Relaxed surfaces of FeOF (Pnma)

Miller indices refer to the conventional cell with roughly a = 10.2 Å, b = 3.0 Å, c = 4.7 Å. A slab's termination, or an adsorbate's site, needn't be the most stable one. Unless it was free, the lattice is the bulk crystal's, which may come from another functional.

A (101) slab (12 F, 12 Fe and 12 O atoms), relaxed in r2SCAN+U:
36
Lattice="3.0375 0 0 0 10.7888 0 0 0 26.4852" pbc="T T F"
O 0.759 9.267 6.932
F 0.759 2.441 7.923
Fe 2.278 9.17 7.932
F 2.278 7.053 8.166
Fe 2.278 3.731 8.525
O 0.759 4.832 8.739
O 2.278 0.071 8.88
Fe 0.759 6.599 9.529
F 0.759 8.574 9.489
Fe 0.759 0.941 9.564
F 2.278 2.471 10.009
O 2.278 6.332 10.696
O 0.759 0.595 11.396
F 0.759 4.458 12.233
Fe 2.278 5.902 12.522
Fe 2.278 0.504 12.567
F 2.278 9.206 12.567
O 0.759 6.904 13.139
O 2.278 2.211 13.339
Fe 0.759 8.611 13.91
F 0.759 10.698 13.911
Fe 0.759 3.213 13.956
F 2.278 4.657 14.245
O 2.278 8.521 15.081
O 0.759 2.783 15.782
F 0.759 6.645 16.469
Fe 2.278 2.516 16.949
Fe 2.278 8.174 16.913
F 2.278 0.54 16.99
O 0.759 9.044 17.598
O 2.278 4.284 17.738
Fe 0.759 5.385 17.953
F 0.759 2.062 18.312
Fe 0.759 10.734 18.547
F 2.278 6.674 18.555
O 2.278 10.637 19.546
